Relaxed structures from a DFT study of AlEt3 adsorbed on TiN(111), with a full layer of O in the places of the next N

They can include metastable forms and reference structures, such as a clean host or a free molecule. Learned potentials proposed many of the starting structures, and made any amorphous part.

A slab (AlC6H15N36O24Ti48), relaxed in r2SCAN+rVV10 with the first 48 atoms held:
130
Lattice="10.3475 0 0 -5.1737 8.9612 0 0 0 30" pbc="T T F"
O 1.725 0 5
O 6.898 0 5
O -0.862 1.494 5
O 4.311 1.494 5
O 1.725 2.987 5
O 6.898 2.987 5
O -0.862 4.481 5
O 4.311 4.481 5
O -3.449 5.974 5
O 1.725 5.974 5
O -0.862 7.468 5
O 4.311 7.468 5
Ti 3.449 0 5.95
Ti 8.623 0 5.95
Ti 0.862 1.494 5.95
Ti 6.036 1.494 5.95
Ti -1.725 2.987 5.95
Ti 3.449 2.987 5.95
Ti 0.862 4.481 5.95
Ti 6.036 4.481 5.95
Ti -1.725 5.974 5.95
Ti 3.449 5.974 5.95
Ti -4.311 7.468 5.95
Ti 0.862 7.468 5.95
N 0 0 7.17
N 5.174 0 7.17
N 2.587 1.494 7.17
N 7.761 1.494 7.17
N 0 2.987 7.17
N 5.174 2.987 7.17
N -2.587 4.481 7.17
N 2.587 4.481 7.17
N 0 5.974 7.17
N 5.174 5.974 7.17
N -2.587 7.468 7.17
N 2.587 7.468 7.17
Ti 1.725 0 8.389
Ti 6.898 0 8.389
Ti -0.862 1.494 8.389
Ti 4.311 1.494 8.389
Ti 1.725 2.987 8.389
Ti 6.898 2.987 8.389
Ti -0.862 4.481 8.389
Ti 4.311 4.481 8.389
Ti -3.449 5.974 8.389
Ti 1.725 5.974 8.389
Ti -0.862 7.468 8.389
Ti 4.311 7.468 8.389
N 8.63 0.002 9.614
N 0.86 1.489 9.617
N 6.038 1.495 9.617
N -1.72 2.978 9.595
N 3.456 2.998 9.593
N 0.862 4.483 9.616
N 6.035 4.486 9.616
N -1.729 5.98 9.615
N 3.457 5.977 9.613
N -4.309 7.468 9.607
N 0.851 7.468 9.592
N -1.731 8.957 9.617
Ti 2.608 1.529 10.786
Ti 7.784 1.498 10.834
Ti -0.016 2.975 10.827
Ti 5.161 3.003 10.828
Ti -2.565 4.451 10.796
Ti 2.611 4.481 10.821
Ti -0.01 6.001 10.831
Ti 2.549 7.469 10.783
Ti -0.008 8.939 10.818
Ti 5.205 6.02 10.883
Ti -2.64 7.469 10.881
Ti -5.144 8.92 10.876
N 1.746 0.026 12.041
N 4.315 1.506 12.049
N -3.428 5.957 12.048
N 1.716 5.982 12.05
N 4.264 7.471 12.02
N -0.864 1.501 12.057
N 1.739 2.99 12.051
N 6.912 2.985 12.059
N -0.861 4.472 12.06
N 4.31 4.475 12.055
N -0.855 7.47 12.055
N 1.717 8.958 12.056
Ti 3.443 0.042 13.18
Ti 0.889 1.468 13.207
Ti 6.066 4.512 13.203
Ti -1.731 5.948 13.199
Ti 3.461 6.01 13.197
Ti 3.475 8.935 13.208
Ti 6.055 1.504 13.324
Ti 0.866 4.495 13.312
Ti -1.715 2.996 13.38
Ti 3.454 3.007 13.383
Ti 0.891 7.484 13.361
O 2.596 1.506 14.217
O 7.758 1.5 14.228
O 0.003 2.994 14.222
O 5.164 2.971 14.231
O -2.584 4.478 14.245
O 2.58 4.47 14.227
O 0.018 5.985 14.222
O 2.589 7.465 14.24
O 0.011 8.954 14.229
O 10.33 0.025 14.375
O 5.135 5.936 14.36
O -2.45 7.489 14.56
Ti 6.015 7.449 14.775
H -0.539 4.538 16.155
H 4.053 1.054 16.283
Al -2.044 7.661 16.401
H 1.499 1.497 16.535
H 5.077 7.702 16.667
H 5.641 5.128 16.762
C 6.08 7.273 16.911
C 3.421 0.545 17.016
H -2.027 4.346 17.049
C -1.024 4.774 17.099
C -1.033 6.283 17.349
H -0.001 6.662 17.286
C 2.218 1.436 17.356
C 5.886 5.877 17.515
H 2.521 2.462 17.579
H -3.954 7.993 17.679
H 4.055 0.445 17.909
H -0.478 4.242 17.884
H 6.793 5.551 18.022
H 1.676 1.073 18.235
H 5.078 5.888 18.251
H -1.318 6.487 18.394

A slab (AlC6H15N36O24Ti48), relaxed in r2SCAN+rVV10 with the first 48 atoms held:
130
Lattice="10.3475 0 0 -5.1737 8.9612 0 0 0 30" pbc="T T F"
O 1.725 0 5
O 6.898 0 5
O -0.862 1.494 5
O 4.311 1.494 5
O 1.725 2.987 5
O 6.898 2.987 5
O -0.862 4.481 5
O 4.311 4.481 5
O -3.449 5.974 5
O 1.725 5.974 5
O -0.862 7.468 5
O 4.311 7.468 5
Ti 3.449 0 5.95
Ti 8.623 0 5.95
Ti 0.862 1.494 5.95
Ti 6.036 1.494 5.95
Ti -1.725 2.987 5.95
Ti 3.449 2.987 5.95
Ti 0.862 4.481 5.95
Ti 6.036 4.481 5.95
Ti -1.725 5.974 5.95
Ti 3.449 5.974 5.95
Ti -4.311 7.468 5.95
Ti 0.862 7.468 5.95
N 0 0 7.17
N 5.174 0 7.17
N 2.587 1.494 7.17
N 7.761 1.494 7.17
N 0 2.987 7.17
N 5.174 2.987 7.17
N -2.587 4.481 7.17
N 2.587 4.481 7.17
N 0 5.974 7.17
N 5.174 5.974 7.17
N -2.587 7.468 7.17
N 2.587 7.468 7.17
Ti 1.725 0 8.389
Ti 6.898 0 8.389
Ti -0.862 1.494 8.389
Ti 4.311 1.494 8.389
Ti 1.725 2.987 8.389
Ti 6.898 2.987 8.389
Ti -0.862 4.481 8.389
Ti 4.311 4.481 8.389
Ti -3.449 5.974 8.389
Ti 1.725 5.974 8.389
Ti -0.862 7.468 8.389
Ti 4.311 7.468 8.389
N 3.451 0.001 9.61
N 8.623 0.002 9.609
N 0.863 1.495 9.609
N 6.037 1.496 9.61
N -1.724 2.989 9.609
N 3.449 2.988 9.61
N 0.863 4.481 9.61
N 6.037 4.482 9.609
N -1.723 5.976 9.61
N 3.45 5.975 9.608
N -4.31 7.469 9.608
N 0.863 7.469 9.609
Ti 0.002 0.002 10.818
Ti 5.177 0.002 10.819
Ti 2.587 1.495 10.819
Ti 7.763 1.496 10.821
Ti 0 2.989 10.82
Ti 5.174 2.991 10.819
Ti -2.586 4.485 10.82
Ti 2.588 4.484 10.821
Ti 0.003 5.976 10.82
Ti 5.175 5.977 10.819
Ti -2.586 7.47 10.82
Ti 2.588 7.47 10.819
N 1.727 0.004 12.058
N 6.898 0.003 12.058
N -0.861 1.497 12.058
N 4.313 1.496 12.06
N 1.726 2.989 12.059
N 6.899 2.989 12.059
N -0.861 4.483 12.06
N 4.313 4.481 12.059
N -3.447 5.975 12.058
N 1.724 5.976 12.059
N -0.861 7.47 12.059
N 4.313 7.47 12.055
Ti 3.455 0.01 13.31
Ti 8.629 0.012 13.29
Ti 0.865 1.502 13.299
Ti 6.044 1.505 13.31
Ti -1.718 3 13.308
Ti 3.455 3 13.31
Ti 0.868 4.492 13.304
Ti 6.04 4.497 13.299
Ti -1.717 5.985 13.306
Ti 3.454 5.984 13.291
Ti -4.304 7.479 13.291
Ti 0.874 7.477 13.3
O 5.173 0.002 14.226
O 2.589 1.495 14.226
O 7.76 1.497 14.225
O 0 2.986 14.23
O 5.175 2.986 14.226
O -2.587 4.483 14.23
O 2.586 4.479 14.225
O 0.002 5.976 14.23
O 5.169 5.982 14.234
O -2.584 7.469 14.224
O 2.596 7.471 14.234
O 5.173 8.954 14.233
H 1.621 0.316 16.403
H 4.665 4.41 16.406
H 1.516 8.69 16.405
H 9.002 0.885 16.494
H 2.508 5.838 16.491
H -3.71 6.694 16.491
Al 4.326 7.459 17.22
C 7.081 0.247 17.284
C 8.613 0.253 17.303
H 6.657 1.256 17.276
H 3.356 3.619 17.273
C 4.019 4.491 17.282
C 3.248 5.815 17.301
C -4.059 7.348 17.301
H -2.21 8.537 17.265
C -3.296 8.676 17.279
H 1.643 0.326 18.154
H 8.973 0.748 18.218
H 4.667 4.393 18.156
H 2.638 5.88 18.214
H -3.81 6.788 18.215
H 1.497 8.693 18.156

A slab (AlC6H15N36O24Ti48), relaxed in rev-vdW-DF2 with the first 48 atoms held:
130
Lattice="10.362 0 0 -5.181 8.9737 0 0 0 30.042" pbc="T T F"
O 1.727 0 5.007
O 6.908 0 5.007
O -0.863 1.496 5.007
O 4.317 1.496 5.007
O 1.727 2.991 5.007
O 6.908 2.991 5.007
O -0.863 4.487 5.007
O 4.317 4.487 5.007
O -3.454 5.982 5.007
O 1.727 5.982 5.007
O -0.863 7.479 5.007
O 4.317 7.479 5.007
Ti 3.454 0 5.958
Ti 8.635 0 5.958
Ti 0.863 1.496 5.958
Ti 6.045 1.496 5.958
Ti -1.727 2.991 5.958
Ti 3.454 2.991 5.958
Ti 0.863 4.487 5.958
Ti 6.045 4.487 5.958
Ti -1.727 5.982 5.958
Ti 3.454 5.982 5.958
Ti -4.317 7.479 5.958
Ti 0.863 7.479 5.958
N 0 0 7.18
N 5.181 0 7.18
N 2.591 1.496 7.18
N 7.772 1.496 7.18
N 0 2.991 7.18
N 5.181 2.991 7.18
N -2.591 4.487 7.18
N 2.591 4.487 7.18
N 0 5.982 7.18
N 5.181 5.982 7.18
N -2.591 7.479 7.18
N 2.591 7.479 7.18
Ti 1.727 0 8.401
Ti 6.908 0 8.401
Ti -0.863 1.496 8.401
Ti 4.317 1.496 8.401
Ti 1.727 2.991 8.401
Ti 6.908 2.991 8.401
Ti -0.863 4.487 8.401
Ti 4.317 4.487 8.401
Ti -3.454 5.982 8.401
Ti 1.727 5.982 8.401
Ti -0.863 7.479 8.401
Ti 4.317 7.479 8.401
N 8.642 0.002 9.627
N 0.861 1.491 9.629
N 6.047 1.497 9.629
N -1.722 2.983 9.609
N 3.461 3.003 9.608
N 0.864 4.489 9.629
N 6.043 4.493 9.629
N -1.731 5.989 9.628
N 3.462 5.985 9.626
N -4.315 7.479 9.621
N 0.852 7.479 9.605
N -1.733 8.969 9.629
Ti 2.61 1.529 10.802
Ti 7.792 1.499 10.847
Ti -0.013 2.981 10.842
Ti 5.171 3.006 10.843
Ti -2.57 4.46 10.81
Ti 2.612 4.488 10.836
Ti -0.009 6.007 10.845
Ti 2.554 7.479 10.799
Ti -0.007 8.955 10.834
Ti 5.209 6.025 10.893
Ti -2.638 7.479 10.893
Ti -5.153 8.936 10.888
N 4.275 7.481 12.037
N 1.746 0.022 12.058
N -0.865 1.503 12.072
N 4.321 1.506 12.065
N 1.74 2.994 12.066
N 6.92 2.989 12.073
N -0.863 4.48 12.074
N 4.316 4.482 12.07
N -3.434 5.968 12.065
N 1.719 5.989 12.065
N -0.857 7.48 12.07
N 1.72 8.971 12.071
Ti 3.447 0.043 13.2
Ti 0.892 1.472 13.225
Ti 6.076 4.516 13.221
Ti -1.735 5.954 13.218
Ti 3.464 6.019 13.216
Ti 3.477 8.945 13.226
Ti 6.063 1.504 13.346
Ti 0.867 4.5 13.332
Ti -1.716 2.996 13.388
Ti 3.46 3.012 13.392
Ti 0.888 7.493 13.369
O 2.598 1.506 14.243
O 0.004 2.997 14.249
O 0.016 5.992 14.25
O 7.769 1.501 14.256
O 5.173 2.976 14.258
O -2.588 4.484 14.269
O 2.584 4.477 14.255
O 2.594 7.476 14.266
O 0.009 8.968 14.257
O 10.344 0.028 14.401
O 5.144 5.943 14.385
O -2.453 7.498 14.596
Ti 6.024 7.459 14.813
H -0.534 4.544 16.207
H 4.071 1.066 16.338
Al -2.04 7.676 16.459
H 1.524 1.55 16.577
H 5.056 7.716 16.69
H 5.586 5.141 16.819
C 6.063 7.287 16.959
C 3.43 0.559 17.077
H -2.042 4.346 17.095
C -1.031 4.776 17.156
C 2.229 1.457 17.417
C -1.037 6.284 17.422
H 0.003 6.667 17.371
C 5.855 5.893 17.572
H 2.544 2.481 17.677
H -3.997 8.02 17.73
H -0.488 4.229 17.946
H 4.067 0.448 17.977
H 6.767 5.55 18.076
H 1.66 1.076 18.282
H 5.05 5.92 18.323
H -1.339 6.483 18.473

A slab (AlC6H15N36O24Ti48), relaxed in vdW-DF2 with the first 48 atoms held:
130
Lattice="10.6041 0 0 -5.3021 9.1834 0 0 0 30.744" pbc="T T F"
O 1.768 0 5.124
O 7.069 0 5.124
O -0.883 1.531 5.124
O 4.418 1.531 5.124
O 1.768 3.061 5.124
O 7.069 3.061 5.124
O -0.883 4.592 5.124
O 4.418 4.592 5.124
O -3.535 6.122 5.124
O 1.768 6.122 5.124
O -0.883 7.653 5.124
O 4.418 7.653 5.124
Ti 3.534 0 6.098
Ti 8.837 0 6.098
Ti 0.883 1.531 6.098
Ti 6.186 1.531 6.098
Ti -1.768 3.061 6.098
Ti 3.534 3.061 6.098
Ti 0.883 4.592 6.098
Ti 6.186 4.592 6.098
Ti -1.768 6.122 6.098
Ti 3.534 6.122 6.098
Ti -4.418 7.653 6.098
Ti 0.883 7.653 6.098
N 0 0 7.348
N 5.302 0 7.348
N 2.651 1.531 7.348
N 7.953 1.531 7.348
N 0 3.061 7.348
N 5.302 3.061 7.348
N -2.651 4.592 7.348
N 2.651 4.592 7.348
N 0 6.122 7.348
N 5.302 6.122 7.348
N -2.651 7.653 7.348
N 2.651 7.653 7.348
Ti 1.768 0 8.597
Ti 7.069 0 8.597
Ti -0.883 1.531 8.597
Ti 4.418 1.531 8.597
Ti 1.768 3.061 8.597
Ti 7.069 3.061 8.597
Ti -0.883 4.592 8.597
Ti 4.418 4.592 8.597
Ti -3.535 6.122 8.597
Ti 1.768 6.122 8.597
Ti -0.883 7.653 8.597
Ti 4.418 7.653 8.597
N 8.843 0.002 9.848
N 8.839 3.045 9.839
N 3.541 3.083 9.831
N -4.419 7.654 9.837
N 0.871 7.653 9.828
N -1.773 9.179 9.847
N 0.88 1.529 9.853
N 6.186 1.531 9.859
N 0.883 4.594 9.858
N 6.182 4.594 9.855
N -1.776 6.12 9.853
N 3.538 6.129 9.851
Ti 2.681 1.58 11.04
Ti 7.968 1.518 11.13
Ti -0.018 3.042 11.089
Ti 5.283 3.075 11.109
Ti 7.969 4.542 11.058
Ti 2.673 4.602 11.103
Ti -0.025 6.152 11.09
Ti 5.34 6.175 11.148
Ti 2.594 7.666 11.061
Ti -0.022 9.154 11.081
Ti -2.72 7.647 11.152
Ti -5.264 9.13 11.151
N 1.785 0.044 12.301
N 4.42 1.539 12.344
N 1.777 3.063 12.337
N -3.494 6.082 12.32
N 1.768 6.123 12.349
N -0.885 7.656 12.337
N 4.354 7.659 12.297
N -0.882 1.534 12.36
N 7.089 3.06 12.367
N -0.887 4.588 12.357
N 4.427 4.592 12.359
N 1.756 9.18 12.368
Ti 3.486 0.027 13.446
Ti 0.904 1.49 13.53
Ti 6.213 4.651 13.541
Ti -1.779 6.129 13.528
Ti 3.613 6.177 13.538
Ti 6.221 1.533 13.628
Ti 0.982 7.653 13.637
Ti 3.609 9.151 13.567
Ti 0.896 4.63 13.681
Ti -1.766 3.081 13.775
Ti 3.554 3.074 13.764
O 2.659 1.554 14.533
O 0.009 6.117 14.526
O 7.961 1.536 14.576
O 5.285 3.05 14.569
O 0.002 3.078 14.557
O -2.638 4.595 14.592
O 2.65 4.578 14.565
O 2.67 7.65 14.585
O 5.345 6.157 14.671
O -0.061 9.105 14.707
O -5.271 9.179 14.719
O -2.449 7.781 14.986
Ti -4.365 7.66 15.329
Al -0.979 8.565 16.298
H 4.219 1.873 16.73
H 1.673 1.398 16.95
H -1.329 5.353 16.85
H 0.808 6.784 16.874
C 3.823 1.03 17.308
H 6.481 5.29 17.44
H 4.742 5.584 17.398
C -0.112 7.125 17.359
C 5.934 7.421 17.393
H 5.085 8.068 17.646
C -0.978 5.89 17.735
C 2.387 1.383 17.778
C 5.688 5.952 17.799
H -3.781 7.833 17.883
H 4.467 0.971 18.199
H 2.354 2.375 18.241
H -0.416 5.176 18.345
H -1.86 6.18 18.315
H 0.208 7.622 18.285
H 2.019 0.672 18.522
H 5.654 5.853 18.889
